Relaxed surfaces of IrMoPt2 (C2/m)

Miller indices refer to the conventional cell with roughly a = 4.8 Å, b = 8.3 Å, c = 18.1 Å, beta = 95.3°. A slab's termination, or an adsorbate's site, needn't be the most stable one. Unless it was free, the lattice is the bulk crystal's, which may come from another functional.

A (001) slab (6 Ir, 6 Mo and 12 Pt atoms), relaxed in r2SCAN:
24
Lattice="4.7801 0 0 -2.3803 4.1453 0 0 0 30.3633" pbc="T T F"
Pt 1.96 0.643 7.289
Pt -0.418 2.02 7.289
Mo 2.003 3.459 7.41
Mo 0.365 0.631 9.445
Pt 2.752 2.058 9.593
Pt 0.414 3.411 9.593
Pt 3.627 0.715 11.838
Pt -1.186 3.501 11.838
Mo 1.22 2.107 11.907
Ir 1.97 0.728 14.075
Ir -0.35 2.071 14.075
Ir 1.981 3.422 14.057
Ir 0.419 0.723 16.306
Ir 2.749 2.074 16.289
Ir 0.43 3.417 16.289
Pt 3.586 0.644 18.525
Mo 1.18 2.038 18.456
Pt -1.227 3.43 18.525
Pt 1.985 0.734 20.771
Pt -0.352 2.087 20.771
Mo 2.035 3.515 20.918
Mo 0.397 0.686 22.953
Pt 2.818 2.125 23.074
Pt 0.44 3.502 23.074

A (001) slab with H2O added as an adsorbate (2 H, 18 Ir, 18 Mo, 1 O and 36 Pt atoms), relaxed in r2SCAN with the first 36 atoms held:
75
Lattice="-7.1604 4.1453 0 -0.0195 -8.2906 0 0 0 30.3633" pbc="T T F"
Pt -0.438 -6.271 6.039
Pt -5.22 -3.502 6.039
Pt -0.44 -3.502 6.039
Pt -2.818 -2.125 6.039
Pt -2.82 0.643 6.039
Pt -5.199 2.02 6.039
Mo -2.797 -4.831 6.16
Mo -5.177 -0.686 6.16
Mo -0.397 -0.686 6.16
Mo -6.815 -3.515 8.195
Mo -2.035 -3.515 8.195
Mo -4.415 0.631 8.195
Pt -2.047 -6.233 8.343
Pt -4.385 -4.879 8.343
Pt -4.428 -2.087 8.343
Pt -6.766 -0.734 8.343
Pt -1.985 -0.734 8.343
Pt -6.808 2.058 8.343
Pt -1.173 -7.575 10.588
Pt -5.985 -4.789 10.588
Pt -1.205 -4.789 10.588
Pt -3.553 -3.43 10.588
Pt -3.586 -0.644 10.588
Pt -5.933 0.715 10.588
Mo -3.58 -6.184 10.657
Mo -5.96 -2.038 10.657
Mo -1.18 -2.038 10.657
Ir -0.369 -6.219 12.825
Ir -2.818 -4.868 12.807
Ir -5.21 -3.417 12.825
Ir -0.43 -3.417 12.825
Ir -2.749 -2.074 12.825
Ir -5.199 -0.723 12.807
Ir -0.419 -0.723 12.807
Ir -2.81 0.728 12.825
Ir -5.13 2.071 12.825
Ir -2.051 -6.216 15.038
Ir -4.369 -4.873 15.038
Ir -4.43 -2.07 15.037
Ir -6.749 -0.727 15.038
Ir -1.969 -0.728 15.037
Ir -6.811 2.075 15.038
Ir -6.761 -3.421 15.054
Ir -1.98 -3.421 15.055
Ir -4.362 0.725 15.054
Mo -5.998 -2.105 17.203
Mo -1.219 -2.105 17.206
Mo -3.597 2.044 17.207
Pt -1.246 -4.858 17.277
Pt -3.591 -3.5 17.277
Pt -3.627 -0.713 17.271
Pt -5.974 0.646 17.276
Pt -1.193 0.646 17.271
Pt -6.006 3.433 17.272
Pt -0.372 -6.204 19.515
Pt -5.194 -3.415 19.516
Pt -0.426 -3.415 19.529
Pt -2.75 -2.067 19.524
Pt -2.796 0.729 19.511
Pt -5.135 2.082 19.516
Mo -2.759 -4.772 19.687
Mo -5.145 -0.635 19.659
Mo -0.37 -0.637 19.655
Mo -6.788 -3.472 21.693
Mo -4.385 0.684 21.7
Pt -1.985 -6.196 21.816
Pt -4.37 -4.802 21.812
Mo -1.995 -3.426 21.763
Pt -4.369 -2.021 21.812
Pt -6.735 -0.652 21.812
Pt -1.959 -0.648 21.824
Pt -6.734 2.122 21.83
O -1.948 -3.64 24.001
H -2.073 -4.598 24.106
H -1.028 -3.455 24.243

A (001) slab with NH3 added as an adsorbate (3 H, 18 Ir, 18 Mo, 1 N and 36 Pt atoms), relaxed in r2SCAN with the first 36 atoms held:
76
Lattice="-7.1604 4.1453 0 -0.0195 -8.2906 0 0 0 30.3633" pbc="T T F"
Pt -0.438 -6.271 6.039
Pt -5.22 -3.502 6.039
Pt -0.44 -3.502 6.039
Pt -2.818 -2.125 6.039
Pt -2.82 0.643 6.039
Pt -5.199 2.02 6.039
Mo -2.797 -4.831 6.16
Mo -5.177 -0.686 6.16
Mo -0.397 -0.686 6.16
Mo -6.815 -3.515 8.195
Mo -2.035 -3.515 8.195
Mo -4.415 0.631 8.195
Pt -2.047 -6.233 8.343
Pt -4.385 -4.879 8.343
Pt -4.428 -2.087 8.343
Pt -6.766 -0.734 8.343
Pt -1.985 -0.734 8.343
Pt -6.808 2.058 8.343
Pt -1.173 -7.575 10.588
Pt -5.985 -4.789 10.588
Pt -1.205 -4.789 10.588
Pt -3.553 -3.43 10.588
Pt -3.586 -0.644 10.588
Pt -5.933 0.715 10.588
Mo -3.58 -6.184 10.657
Mo -5.96 -2.038 10.657
Mo -1.18 -2.038 10.657
Ir -0.369 -6.219 12.825
Ir -2.818 -4.868 12.807
Ir -5.21 -3.417 12.825
Ir -0.43 -3.417 12.825
Ir -2.749 -2.074 12.825
Ir -5.199 -0.723 12.807
Ir -0.419 -0.723 12.807
Ir -2.81 0.728 12.825
Ir -5.13 2.071 12.825
Ir -2.051 -6.215 15.038
Ir -4.369 -4.873 15.038
Ir -4.429 -2.069 15.037
Ir -6.749 -0.726 15.037
Ir -1.969 -0.727 15.037
Ir -6.81 2.075 15.037
Ir -6.76 -3.421 15.054
Ir -1.98 -3.42 15.055
Ir -4.361 0.725 15.054
Mo -5.998 -2.104 17.202
Mo -1.219 -2.105 17.207
Mo -3.595 2.047 17.21
Pt -1.246 -4.856 17.276
Pt -3.591 -3.498 17.276
Pt -3.626 -0.712 17.273
Pt -5.972 0.646 17.272
Pt -1.193 0.646 17.272
Pt -6.006 3.433 17.272
Pt -0.374 -6.205 19.513
Pt -5.195 -3.414 19.514
Pt -0.426 -3.416 19.524
Pt -2.751 -2.071 19.525
Pt -2.798 0.726 19.515
Pt -5.137 2.081 19.515
Mo -2.764 -4.774 19.684
Mo -5.149 -0.637 19.657
Mo -0.371 -0.641 19.654
Mo -6.791 -3.474 21.69
Mo -4.389 0.676 21.698
Pt -1.987 -6.195 21.806
Pt -4.381 -4.808 21.807
Mo -1.986 -3.431 21.776
Pt -4.373 -2.026 21.814
Pt -6.741 -0.655 21.815
Pt -1.966 -0.648 21.829
Pt -6.742 2.119 21.828
N -2.048 -3.54 24.028
H -1.654 -4.418 24.346
H -3.005 -3.467 24.353
H -1.503 -2.769 24.402
